Relaxed surfaces of Bi3In2Ga3O12 (Ia-3d)

Miller indices refer to the conventional cell with roughly a = 12.8 Å. A slab's termination, or an adsorbate's site, needn't be the most stable one. Unless it was free, the lattice is the bulk crystal's, which may come from another functional.

A (210) slab (48 Bi, 48 Ga, 32 In and 192 O atoms), relaxed in r2SCAN with the first 120 atoms held:
320
Lattice="12.8377 0 0 0 28.706 0 0 0 26.0088" pbc="T T F"
O 0.729 9.145 11.04
O 10.357 10.953 11.036
O 5.69 23.498 11.04
O 8.899 25.306 11.036
O 11.624 13.603 11.097
O 7.632 27.956 11.097
O 5.69 9.864 11.399
O 0.729 24.217 11.399
O 6.821 7.153 11.46
O 12.436 21.506 11.46
Bi 3.209 2.153 11.569
Ga 9.628 2.153 11.569
Ga 1.605 5.741 11.569
Bi 4.814 5.741 11.569
Ga 8.024 5.741 11.569
Bi 11.233 5.741 11.569
Bi 3.209 9.329 11.569
Ga 9.628 9.329 11.569
In 3.209 12.918 11.569
In 9.628 12.918 11.569
Bi 3.209 16.506 11.569
Ga 9.628 16.506 11.569
Bi 1.605 20.094 11.569
Ga 4.814 20.094 11.569
Bi 8.024 20.094 11.569
Ga 11.233 20.094 11.569
Bi 3.209 23.682 11.569
Ga 9.628 23.682 11.569
In 3.209 27.271 11.569
In 9.628 27.271 11.569
O 5.69 1.619 11.739
O 6.821 4.33 11.678
O 0.729 15.972 11.739
O 12.436 18.683 11.678
O 7.632 12.232 12.042
O 11.624 26.585 12.042
O 10.357 0.529 12.102
O 0.729 2.337 12.099
O 8.899 14.882 12.102
O 5.69 16.69 12.099
Bi 0 0 12.287
Ga 6.419 0 12.287
O 2.808 4.546 12.329
O 10.842 8.139 12.319
Ga 0 14.353 12.287
Bi 6.419 14.353 12.287
O 3.611 18.899 12.329
O 8.415 22.492 12.319
O 1.214 12.951 12.401
O 5.205 27.304 12.401
O 2.48 0.17 12.821
O 0.402 6.501 12.764
O 3.939 14.523 12.821
O 6.017 20.854 12.764
O 9.227 5.851 12.981
O 4.423 7.78 13.038
In 0 8.612 13.004
In 6.419 8.612 13.004
O 8.415 9.444 12.971
O 3.611 11.373 13.028
O 10.03 20.204 12.981
O 1.996 22.133 13.038
In 0 22.965 13.004
In 6.419 22.965 13.004
O 10.842 23.797 12.971
O 2.808 25.726 13.028
O 8.899 2.7 13.188
O 12.436 10.723 13.245
O 10.357 17.053 13.188
O 6.821 25.076 13.245
O 11.624 4.273 13.608
O 7.632 18.626 13.608
Ga 0 2.871 13.722
Bi 6.419 2.871 13.722
O 1.996 9.084 13.69
O 10.03 12.677 13.68
Bi 0 17.224 13.722
Ga 6.419 17.224 13.722
O 4.423 23.437 13.69
O 9.227 27.03 13.68
O 7.148 0.533 13.91
O 3.939 2.341 13.906
O 12.109 14.886 13.91
O 2.48 16.694 13.906
O 5.205 4.991 13.967
O 1.214 19.344 13.967
O 12.109 1.252 14.269
O 6.017 12.894 14.33
O 7.148 15.605 14.269
O 0.402 27.247 14.33
Ga 3.209 0.718 14.44
Bi 9.628 0.718 14.44
In 3.209 4.306 14.44
In 9.628 4.306 14.44
Ga 3.209 7.894 14.44
Bi 9.628 7.894 14.44
Bi 1.605 11.482 14.44
Ga 4.814 11.482 14.44
Bi 8.024 11.482 14.44
Ga 11.233 11.482 14.44
Ga 3.209 15.071 14.44
Bi 9.628 15.071 14.44
In 3.209 18.659 14.44
In 9.628 18.659 14.44
Ga 3.209 22.247 14.44
Bi 9.628 22.247 14.44
Ga 1.605 25.835 14.44
Bi 4.814 25.835 14.44
Ga 8.024 25.835 14.44
Bi 11.233 25.835 14.44
O 6.017 10.071 14.549
O 0.402 24.424 14.549
O 7.148 7.36 14.61
O 12.109 21.713 14.61
O 1.214 3.621 14.912
O 5.205 17.974 14.912
O 2.48 6.271 14.973
O 12.109 8.078 14.969
O 3.939 20.624 14.973
O 7.148 22.432 14.969
O 4.527 25.053 7.225
O 3.603 0.103 7.395
O 2.997 14.375 7.435
O 8.2 26.537 7.379
O 10.576 5.719 7.483
O 6.768 13.736 7.536
O 8.641 20.161 7.459
In 6.312 25.821 7.486
In 0.082 25.999 7.477
O 12.397 27.963 7.508
O 4.497 11.862 7.769
O 2.676 5.279 7.906
O 3.672 19.685 7.897
Bi 12.666 5.66 8.016
O 7.647 7.172 8.005
Bi 6.582 19.975 8.008
O 11.62 21.514 7.999
O 2.004 26.388 8.143
O 10.047 1.263 8.166
O 9.223 15.603 8.194
O 12.057 3.533 8.293
O 1.196 7.838 8.26
O 7.209 17.858 8.281
Ga 12.68 20.077 8.341
O 5.279 22.085 8.283
Ga 6.591 5.745 8.353
Bi 4.84 13.858 8.417
O 12.198 18.424 8.421
O 7.109 4.1 8.465
Bi 9.34 17.704 8.548
Bi 1.868 28.624 8.539
Bi 9.918 3.419 8.555
Ga 3.329 25.151 8.57
Ga 11.28 0.026 8.729
Ga 4.822 0.052 8.719
O 6.116 1.328 8.737
In 9.637 7.039 8.723
In 3.088 7.172 8.712
Ga 7.968 14.39 8.726
In 9.634 21.382 8.749
In 3.315 21.582 8.708
Bi 9.413 25.377 8.719
Ga 3.583 10.826 8.801
Ga 1.752 14.374 8.753
O 0.409 15.673 8.757
Bi 8.009 0.161 8.916
Ga 3.05 3.901 8.907
Bi 9.553 10.908 8.918
O 0.48 13.011 8.949
Ga 3.364 18.306 8.924
O 7.259 24.444 8.872
O 4.009 9.083 9.048
O 11.948 10.164 8.955
Bi 11.439 14.502 8.975
O 5.92 27.283 8.979
O 5.143 6.52 9.132
O 1.233 20.939 9.148
O 2.56 23.526 9.081
O 12.095 25.282 9.271
O 2.033 2.501 9.387
Ga 0 8.619 9.398
O 7.392 10.784 9.406
O 9.205 13.046 9.449
Ga 6.404 22.881 9.441
O 11.683 7.114 9.539
Bi 6.548 8.646 9.52
O 4.361 16.933 9.453
O 10.036 27.435 9.458
O 7.627 21.491 9.602
Bi 12.645 22.927 9.552
O 9.036 8.764 9.877
O 12.374 0.747 10.035
O 10.353 23.046 9.966
O 3.533 0.119 10.131
In 0.017 2.813 10.112
In 6.431 2.913 10.077
O 4.423 3.776 10.105
O 6.839 15.063 10.061
In 6.379 17.149 10.098
In 0.016 17.277 10.075
O 1.971 18.211 10.113
O 8.365 1.962 10.237
O 9.252 5.649 10.231
O 2.546 11.253 10.237
O 2.874 14.514 10.244
O 10.939 16.293 10.247
O 10.042 19.96 10.213
O 0.485 4.961 10.315
O 5.963 19.329 10.309
O 3.965 25.645 10.328
Bi 0.12 11.515 10.52
O 5.149 12.719 10.62
O 10.771 3.327 10.703
O 8.491 17.635 10.661
O 2.837 6.913 10.824
Ga 6.47 11.482 10.843
O 3.583 21.284 10.822
O 1.223 27.237 10.813
Bi 6.283 25.833 10.873
Ga 0.031 25.855 10.869
Ga 6.45 5.721 15.14
Bi 12.702 5.743 15.136
O 7.641 4.339 15.196
O 10.001 10.293 15.187
Ga 0.051 20.095 15.166
O 9.255 24.663 15.185
O 2.072 13.942 15.347
O 4.352 28.25 15.306
O 11.568 18.857 15.389
Bi 6.539 20.061 15.489
O 10.384 5.931 15.68
O 12.382 12.247 15.7
O 6.904 26.616 15.694
O 1.946 0.908 15.772
O 3.623 11.616 15.796
O 4.52 15.284 15.762
O 9.292 17.063 15.765
O 8.965 20.324 15.772
O 2.833 25.928 15.778
In 6.436 0.058 15.897
O 9.952 2.751 15.878
O 8.39 13.366 15.896
In 6.435 14.299 15.934
In 12.798 14.427 15.91
O 0.42 16.514 15.948
O 10.842 27.8 15.904
In 0.012 28.663 15.932
O 5.955 2.124 15.974
O 3.934 8.53 16.043
O 2.617 22.813 16.132
O 1.208 10.086 16.407
Bi 6.226 8.65 16.457
Bi 0.129 22.93 16.488
O 5.264 24.463 16.47
O 8.452 0.37 16.622
O 3.617 4.141 16.551
Ga 12.822 8.696 16.568
O 10.78 14.644 16.556
O 2.786 18.531 16.56
O 0.973 20.793 16.603
Ga 6.419 22.958 16.61
O 5.676 6.294 16.738
O 8.979 8.05 16.928
O 7.651 10.638 16.86
O 11.562 25.057 16.877
O 12.339 4.294 17.03
Bi 5.02 17.075 17.033
O 10.428 22.494 16.96
Bi 1.59 2.71 17.093
O 0.84 7.132 17.137
Ga 9.783 13.27 17.085
O 6.899 18.566 17.059
Bi 3.134 20.669 17.091
O 5.529 21.413 17.054
Ga 9.468 27.676 17.102
Ga 10.002 20.751 17.208
O 12.534 1.542 17.272
Ga 4.861 2.845 17.28
Ga 11.241 2.819 17.29
Bi 2.994 6.199 17.29
In 9.734 9.995 17.301
In 3.215 10.194 17.259
O 6.827 15.904 17.252
Ga 1.549 17.187 17.283
Ga 8.171 17.203 17.255
In 9.507 24.404 17.296
In 3.218 24.538 17.286
Ga 9.748 6.426 17.439
Bi 8.286 2.952 17.469
Bi 2.921 13.872 17.461
O 0.691 27.477 17.544
Bi 3.499 28.157 17.453
O 5.779 13.152 17.588
Bi 11.258 17.719 17.592
O 11.698 9.492 17.726
Ga 6.261 11.499 17.668
O 0.791 13.718 17.727
O 7.614 23.739 17.748
Ga 0.172 25.831 17.656
O 5.638 28.044 17.716
O 3.628 1.607 17.843
O 2.804 15.974 17.815
O 8.423 5.189 17.866
O 5.202 10.063 18.01
Bi 0.163 11.602 18.001
O 1.229 24.405 18.004
Bi 6.247 25.916 17.993
O 10.091 11.892 18.111
O 9.095 26.298 18.103
O 10.916 19.715 18.239
O 5.978 3.614 18.501
In 6.501 5.578 18.532
In 12.731 5.755 18.522
O 2.222 11.416 18.549
O 0.35 17.84 18.472
O 4.157 25.858 18.526
O 10.022 2.767 18.614
O 1.781 5.04 18.63
O 9.416 17.201 18.574
O 10.946 6.524 18.784

A (310) slab (36 Bi, 36 Ga, 24 In and 144 O atoms), relaxed in r2SCAN with the first 103 atoms held:
240
Lattice="12.8377 0 0 -6.4189 20.2982 0 0 0 28.0181" pbc="T T F"
O -5.205 20.148 11.483
O 6.821 5.723 11.595
O 7.632 0.612 11.737
O -1.996 9.584 11.69
Bi 3.209 3.552 11.794
Ga 9.628 3.552 11.794
Bi 0 18.776 11.794
Ga 6.419 18.776 11.794
O 3.611 12.886 11.935
O 5.69 3.047 12.038
O 2.48 18.278 12.052
O 2.808 6.029 12.208
O 8.415 10.968 12.151
O -0.402 12.273 12.241
In 3.209 0 12.302
In 9.628 0 12.302
O 0.729 3.81 12.292
In 0 10.149 12.302
In 6.419 10.149 12.302
O -0.729 16.489 12.311
O 0.402 8.025 12.362
O -2.808 14.269 12.396
O 4.423 9.33 12.452
O 10.357 2.02 12.552
O 7.148 17.251 12.565
O 9.227 7.412 12.669
Bi 0 1.522 12.809
Ga 6.419 1.522 12.809
Bi -3.209 16.746 12.809
Ga 3.209 16.746 12.809
O 1.996 10.714 12.913
O 5.205 19.687 12.866
O 6.017 14.576 13.009
O 5.205 0.15 13.12
O 2.48 1.766 13.314
O 8.899 4.323 13.319
Ga -1.605 13.194 13.317
Bi 1.605 13.194 13.317
Ga 4.814 13.194 13.317
Bi 8.024 13.194 13.317
O -1.214 5.939 13.513
O 6.017 11.812 13.625
O 1.996 15.674 13.72
Ga 0 4.567 13.824
Bi 6.419 4.567 13.824
O 5.205 6.701 13.767
Ga 3.209 9.642 13.824
Bi 9.628 9.642 13.824
O -3.611 18.975 13.965
O 3.939 4.069 14.082
O 7.148 9.137 14.068
O -2.808 12.118 14.237
O 4.423 17.057 14.181
O 7.148 2.28 14.341
In 3.209 6.089 14.332
In 9.628 6.089 14.332
O -0.729 9.899 14.322
In 0 16.239 14.332
In 6.419 16.239 14.332
O 0.402 18.363 14.271
O 9.227 0.061 14.426
O -0.402 14.115 14.392
O -4.423 15.42 14.482
O -0.729 3.042 14.595
O 2.48 8.11 14.582
O 3.611 13.502 14.699
Ga 3.209 2.537 14.839
Bi 9.628 2.537 14.839
Bi 0 7.612 14.839
Ga 6.419 7.612 14.839
O 1.214 5.478 14.896
O -1.996 16.803 14.943
O 0.402 0.367 15.039
O 7.632 6.24 15.15
O -2.48 7.856 15.344
O 3.939 10.413 15.349
Ga -4.814 19.283 15.347
Bi -1.605 19.283 15.347
Ga 1.605 19.283 15.347
Bi 4.814 19.283 15.347
O 1.214 12.028 15.543
O 4.423 1.465 15.75
O 6.821 17.901 15.654
O 7.632 12.791 15.797
Ga 0 10.657 15.854
Bi 6.419 10.657 15.854
Ga -3.209 15.731 15.854
Bi 3.209 15.731 15.854
O 10.03 4.767 15.995
O 8.899 10.159 16.111
O 5.69 15.226 16.098
O 1.996 2.848 16.211
O 6.017 4.154 16.301
O 2.808 18.208 16.267
In 0 2.03 16.361
In 6.419 2.03 16.361
O 5.69 8.369 16.371
In -3.209 12.179 16.361
In 3.209 12.179 16.361
O 0.729 15.988 16.352
O 0.402 20.204 16.422
O 10.842 1.211 16.512
O 3.611 6.15 16.456
O 10.597 6.428 7.249
O 7.692 7.977 7.462
O 2.725 6.14 7.712
O 1.179 8.673 7.731
Bi -0.155 6.483 7.785
Bi -3.203 11.589 7.924
O 3.203 0.929 8.073
Ga 6.67 6.639 8.076
O -0.984 11.056 8.146
In 9.611 7.913 8.25
O 12.695 0.319 8.264
In 3.1 8.119 8.264
O -1.835 17.53 8.339
O -0.756 4.407 8.354
O 7.128 5.004 8.422
O 7.529 12.084 8.38
O 1.792 19.193 8.418
O 10.105 2.166 8.543
In -0.055 18.36 8.507
Bi 9.938 4.334 8.624
O 4.061 9.966 8.579
O 5.232 7.561 8.709
Ga -0.028 9.607 8.709
Bi 6.224 9.686 8.803
Ga 3.097 4.949 8.931
O 5.943 2.353 9.081
O -1.176 8.135 9.067
O 9.205 9.866 9.096
O -4.506 18.746 9.19
Bi 1.611 0.426 9.294
Ga 4.607 1.129 9.272
Ga 11.363 1.099 9.274
Bi 7.88 1.164 9.425
O 2.322 12.516 9.382
O 5.249 14.095 9.589
O 2.084 3.666 9.653
Ga -3.031 17.791 9.67
O -0.593 20.064 9.692
Bi 0.099 12.619 9.813
Ga 6.554 12.763 9.766
O -1.172 14.653 9.78
Bi 3.27 18.109 9.782
O -2.739 12.24 9.912
O 9.233 6.828 10
O 0.789 17.169 10.055
In 0.077 4.015 10.243
In 6.425 4.11 10.197
O 4.448 4.991 10.151
O 0.448 6.161 10.152
O 3.708 20.227 10.196
O 0.742 10.361 10.276
In 3.265 14.129 10.316
In -3.151 14.304 10.344
O -0.199 1.877 10.422
O 2.819 8.085 10.383
O -3.786 16.269 10.444
O 5.482 17.987 10.434
O 8.352 3.184 10.502
Bi 3.143 10.751 10.52
O 5.778 11.192 10.482
O 3.337 1.326 10.659
O 10.806 4.534 10.758
Ga -3.226 10.629 10.782
Ga -0.032 15.685 10.781
O 6.87 8.576 10.879
O 7.701 13.695 10.91
Bi 6.21 15.793 10.85
O 1.254 14.374 11.084
Bi -1.66 7.096 11.257
Ga 1.564 7.098 11.29
Ga 7.983 7.114 11.315
O 3.936 15.902 11.311
O -2.413 18.528 11.345
Bi 4.738 7.171 11.387
O 0.842 9.139 16.556
O -2.719 14.208 16.733
O -3.604 19.579 16.675
Bi 3.193 8.636 16.755
Ga 9.621 8.601 16.915
O -1.202 11.601 16.938
Ga 6.474 13.712 16.883
O 8.435 2.436 16.995
O -0.319 6.529 17.107
Bi 1.685 4.864 17.213
O 5.191 12.414 17.258
Bi 0.141 13.607 17.301
Ga -1.555 5.105 17.395
Ga 4.901 5.094 17.41
O 2.624 14.007 17.416
O -0.27 3.808 17.46
Bi 8.248 5.325 17.536
O -3.854 16.517 17.474
O -1.185 18.179 17.596
Ga 9.466 1.171 17.713
O 8.334 7.552 17.671
Bi 6.506 16.745 17.807
O 2.827 10.768 17.946
Ga -0.025 16.701 17.898
O 5.127 18.837 17.859
Bi 3.486 1.714 17.983
O -1.843 9.073 18.033
O 3.667 3.881 18.137
O 0.648 1.083 18.16
O 5.612 1.554 18.272
In 0.067 8.162 18.322
O 6.806 10.275 18.287
O 7.239 14.542 18.35
In 6.418 8.1 18.361
O 4.034 16.303 18.42
In 3.053 18.235 18.391
In -3.239 18.401 18.358
O 6.052 6.062 18.452
O -3.628 12.384 18.483
Ga 6.556 19.773 18.511
O -0.972 15.246 18.556
O 10.057 5.392 18.669
Bi -3.276 14.61 18.758
Ga 3.575 14.602 18.846
O 2.084 7.668 18.885
O 1.185 17.586 18.945
Bi -0.232 19.823 18.89
O 2.678 20.231 18.888
O 0.727 12.606 19.108
O -5.239 18.401 19.069
Bi -1.733 10.825 19.298
Ga 1.566 11.035 19.37
Ga 8.054 11.164 19.423
Bi 4.953 11.336 19.386
O 4.83 8.803 19.523
O -2.292 19.832 19.457
O 0.2 9.764 19.63
Ga 3.085 8.741 19.919
O 4.42 13.596 19.993
O 9.293 10.076 20.11
O 6.782 12.095 20.35
O 2.742 10.35 20.647
In 6.463 14.24 20.789

A (210) slab (48 Bi, 48 Ga, 32 In and 192 O atoms), relaxed in r2SCAN with the first 128 atoms held:
320
Lattice="12.8377 0 0 0 28.706 0 0 0 25.7921" pbc="T T F"
O 10.03 1.195 10.81
O 4.423 11.955 10.819
O 9.227 15.548 10.81
O 1.996 26.308 10.819
Bi 0 5.741 10.851
Ga 6.419 5.741 10.851
Ga 0 20.094 10.851
Bi 6.419 20.094 10.851
O 12.109 3.404 11.04
O 2.48 5.212 11.036
O 7.148 17.757 11.04
O 3.939 19.565 11.036
O 1.214 7.862 11.097
O 5.205 22.215 11.097
O 7.148 4.122 11.399
O 12.109 18.475 11.399
O 6.017 1.412 11.46
O 0.402 15.765 11.46
Bi 1.605 0 11.569
Ga 4.814 0 11.569
Bi 8.024 0 11.569
Ga 11.233 0 11.569
Ga 3.209 3.588 11.569
Bi 9.628 3.588 11.569
In 3.209 7.177 11.569
In 9.628 7.177 11.569
Ga 3.209 10.765 11.569
Bi 9.628 10.765 11.569
Ga 1.605 14.353 11.569
Bi 4.814 14.353 11.569
Ga 8.024 14.353 11.569
Bi 11.233 14.353 11.569
Ga 3.209 17.941 11.569
Bi 9.628 17.941 11.569
In 3.209 21.53 11.569
In 9.628 21.53 11.569
Ga 3.209 25.118 11.569
Bi 9.628 25.118 11.569
O 12.109 10.231 11.739
O 0.402 12.942 11.678
O 7.148 24.584 11.739
O 6.017 27.295 11.678
O 5.205 6.491 12.042
O 1.214 20.844 12.042
O 3.939 9.141 12.102
O 7.148 10.949 12.099
O 2.48 23.494 12.102
O 12.109 25.302 12.099
O 1.996 2.398 12.319
Ga 0 8.612 12.287
Bi 6.419 8.612 12.287
O 9.227 13.158 12.329
O 4.423 16.751 12.319
Bi 0 22.965 12.287
Ga 6.419 22.965 12.287
O 10.03 27.511 12.329
O 11.624 7.21 12.401
O 7.632 21.563 12.401
O 12.436 0.759 12.764
O 8.899 8.782 12.821
O 6.821 15.112 12.764
O 10.357 23.135 12.821
O 3.611 0.109 12.981
O 8.415 2.039 13.038
In 0 2.871 13.004
In 6.419 2.871 13.004
O 4.423 3.702 12.971
O 9.227 5.632 13.028
O 2.808 14.462 12.981
O 10.842 16.392 13.038
In 0 17.224 13.004
In 6.419 17.224 13.004
O 1.996 18.055 12.971
O 10.03 19.985 13.028
O 0.402 4.982 13.245
O 2.48 11.312 13.188
O 6.017 19.335 13.245
O 3.939 25.665 13.188
O 5.205 12.885 13.608
O 1.214 27.238 13.608
O 10.842 3.343 13.69
O 2.808 6.936 13.68
Bi 0 11.482 13.722
Ga 6.419 11.482 13.722
O 8.415 17.696 13.69
O 3.611 21.289 13.68
Ga 0 25.835 13.722
Bi 6.419 25.835 13.722
O 0.729 9.145 13.91
O 10.357 10.953 13.906
O 5.69 23.498 13.91
O 8.899 25.306 13.906
O 11.624 13.603 13.967
O 7.632 27.956 13.967
O 6.821 7.153 14.33
O 5.69 9.864 14.269
O 12.436 21.506 14.33
O 0.729 24.217 14.269
Bi 3.209 2.153 14.44
Ga 9.628 2.153 14.44
Ga 1.605 5.741 14.44
Bi 4.814 5.741 14.44
Ga 8.024 5.741 14.44
Bi 11.233 5.741 14.44
Bi 3.209 9.329 14.44
Ga 9.628 9.329 14.44
In 3.209 12.918 14.44
In 9.628 12.918 14.44
Bi 3.209 16.506 14.44
Ga 9.628 16.506 14.44
Bi 1.605 20.094 14.44
Ga 4.814 20.094 14.44
Bi 8.024 20.094 14.44
Ga 11.233 20.094 14.44
Bi 3.209 23.682 14.44
Ga 9.628 23.682 14.44
In 3.209 27.271 14.44
In 9.628 27.271 14.44
O 6.821 4.33 14.549
O 12.436 18.683 14.549
O 5.69 1.619 14.61
O 0.729 15.972 14.61
O 7.632 12.232 14.912
O 11.624 26.585 14.912
O 10.357 0.529 14.973
O 0.729 2.337 14.969
O 8.899 14.882 14.973
O 5.69 16.69 14.969
O 1.556 5.95 6.763
O 4.863 20.303 6.763
O 10.717 4.861 7.185
O 8.539 19.214 7.185
In 12.518 5.61 7.311
O 5.795 8.086 7.337
In 6.738 19.963 7.311
O 0.624 22.439 7.337
O 2.604 3.013 7.369
O 10.163 8.838 7.375
O 3.815 17.366 7.369
O 9.094 23.191 7.375
O 4.123 14.188 7.59
O 2.296 28.541 7.59
In 6.455 6.306 7.796
In 12.801 20.659 7.796
O 9.149 13.912 7.905
O 10.108 28.266 7.905
O 5.263 1.381 8.003
Bi 6.257 14.249 8.005
O 1.156 15.734 8.003
Bi 0.162 28.602 8.005
O 8.437 6.394 8.098
O 3.579 10.018 8.105
O 10.82 20.747 8.098
O 2.84 24.371 8.105
Bi 2.709 4.871 8.162
Bi 3.71 19.224 8.162
O 11.668 1.967 8.274
O 5.638 12.127 8.322
O 7.589 16.32 8.274
O 0.78 26.48 8.322
O 0.664 12.664 8.442
Ga 0.144 14.311 8.373
O 5.755 27.018 8.442
Ga 6.275 28.664 8.373
Bi 8.442 8.758 8.474
Bi 10.815 23.111 8.474
In 3.177 1.456 8.581
Ga 9.649 5.051 8.612
Bi 3.477 12.246 8.597
In 3.241 15.809 8.581
Ga 9.608 19.404 8.612
Bi 2.942 26.599 8.597
In 9.714 1.482 8.706
Ga 11.372 8.595 8.711
Ga 4.852 8.847 8.737
In 9.543 15.835 8.706
Ga 7.885 22.948 8.711
Ga 1.567 23.2 8.737
O 12.591 9.905 8.786
O 6.665 24.258 8.786
O 0.651 4.429 8.935
O 12.327 7.045 8.886
Bi 1.798 8.817 8.861
Ga 9.515 12.545 8.912
O 5.768 18.782 8.935
O 6.93 21.398 8.886
Bi 4.621 23.17 8.861
Ga 9.742 26.898 8.912
O 8.932 3.397 9.134
O 10.325 17.75 9.134
O 7.701 0.706 9.235
O 5.71 5.136 9.233
O 11.556 15.059 9.235
O 0.709 19.489 9.233
Ga 12.793 2.768 9.432
O 8.504 11.111 9.361
Ga 6.463 17.121 9.432
O 10.752 25.464 9.361
O 3.64 7.675 9.543
O 2.779 22.028 9.543
O 1.148 1.335 9.593
Bi 6.17 2.815 9.555
O 5.271 15.688 9.593
Bi 0.248 17.168 9.555
O 6.065 9.395 10.017
O 0.354 23.748 10.017
O 4.032 2.898 10.069
O 9.973 8.72 10.088
In 0.027 11.496 10.062
In 6.448 11.457 10.126
O 2.387 17.251 10.069
O 9.284 23.073 10.088
In 6.391 25.849 10.062
In 12.809 25.81 10.126
O 10.845 12.368 10.156
O 2.828 14.299 10.206
O 8.412 26.721 10.156
O 3.591 28.652 10.206
O 10.277 5.521 10.349
O 1.941 10.525 10.28
O 6.951 13.561 10.292
O 8.98 19.874 10.349
O 4.478 24.878 10.28
O 12.305 27.915 10.292
O 7.607 7.134 10.846
O 11.65 21.487 10.846
Ga 6.5 0.026 15.182
O 2.828 4.563 15.222
Ga 12.757 14.379 15.182
O 3.591 18.916 15.222
Bi 0.057 0.045 15.353
O 10.784 8.208 15.354
Bi 6.362 14.398 15.353
O 8.473 22.561 15.354
O 1.279 13.168 15.581
O 5.14 27.521 15.581
O 2.525 0.219 15.72
O 0.495 6.518 15.731
O 3.893 14.572 15.72
O 5.924 20.871 15.731
O 9.235 5.868 15.799
O 8.33 9.555 15.763
O 10.022 20.221 15.799
O 10.926 23.908 15.763
O 4.441 7.65 15.913
In 6.412 8.549 15.925
In 0.052 8.699 15.911
O 3.491 11.383 15.886
O 1.978 22.003 15.913
In 0.007 22.902 15.925
In 6.366 23.052 15.911
O 2.928 25.736 15.886
O 12.474 10.81 16.028
O 6.783 25.163 16.028
O 9.113 2.713 16.167
O 10.143 17.066 16.167
Bi 6.53 2.856 16.488
O 11.699 4.375 16.506
Bi 12.727 17.209 16.488
O 7.557 18.728 16.506
O 7.446 0.723 16.587
Ga 0.009 2.88 16.615
O 2.056 8.933 16.595
O 9.925 12.747 16.556
O 11.81 15.076 16.587
Ga 6.41 17.233 16.615
O 4.363 23.286 16.595
O 9.332 27.1 16.556
Ga 4.995 11.549 16.802
Ga 1.424 25.902 16.802
O 11.9 1.355 17.023
O 4.055 2.306 17.044
O 5.161 4.896 16.952
O 7.356 15.708 17.023
O 2.363 16.659 17.044
O 1.258 19.249 16.952
Bi 9.635 0.665 17.101
Ga 3.032 7.521 17.064
Bi 8.039 11.289 17.051
O 5.983 12.987 17.075
Bi 9.622 15.018 17.101
Ga 3.387 21.874 17.064
Bi 11.218 25.642 17.051
O 0.436 27.34 17.075
Ga 3.516 0.585 17.212
Ga 2.903 14.938 17.212
In 3.109 4.255 17.317
In 9.652 4.477 17.29
O 6.015 10.155 17.272
Ga 11.238 11.52 17.265
In 3.31 18.608 17.317
In 9.604 18.83 17.29
O 0.404 24.508 17.272
Ga 8.018 25.873 17.265
Bi 9.958 8.033 17.476
Bi 1.404 11.987 17.527
Bi 9.298 22.386 17.476
Bi 5.015 26.34 17.527
O 7.089 7.395 17.568
O 12.168 21.748 17.568
Ga 6.6 5.739 17.679
O 12.093 7.991 17.738
Ga 12.657 20.092 17.679
O 7.164 22.344 17.738
O 1.219 3.593 17.773
O 10.035 10.259 17.815
O 5.2 17.946 17.773
O 9.221 24.612 17.815
O 7.673 4.317 18.013
Bi 12.719 5.851 17.959
O 11.583 18.67 18.013
Bi 6.537 20.204 17.959
O 2.67 6.16 18.101
O 3.749 20.513 18.101
O 12.377 12.479 18.277
O 2.402 13.702 18.326
O 6.88 26.832 18.277
O 4.017 28.055 18.326
O 10.588 5.856 18.479
O 8.668 20.209 18.479
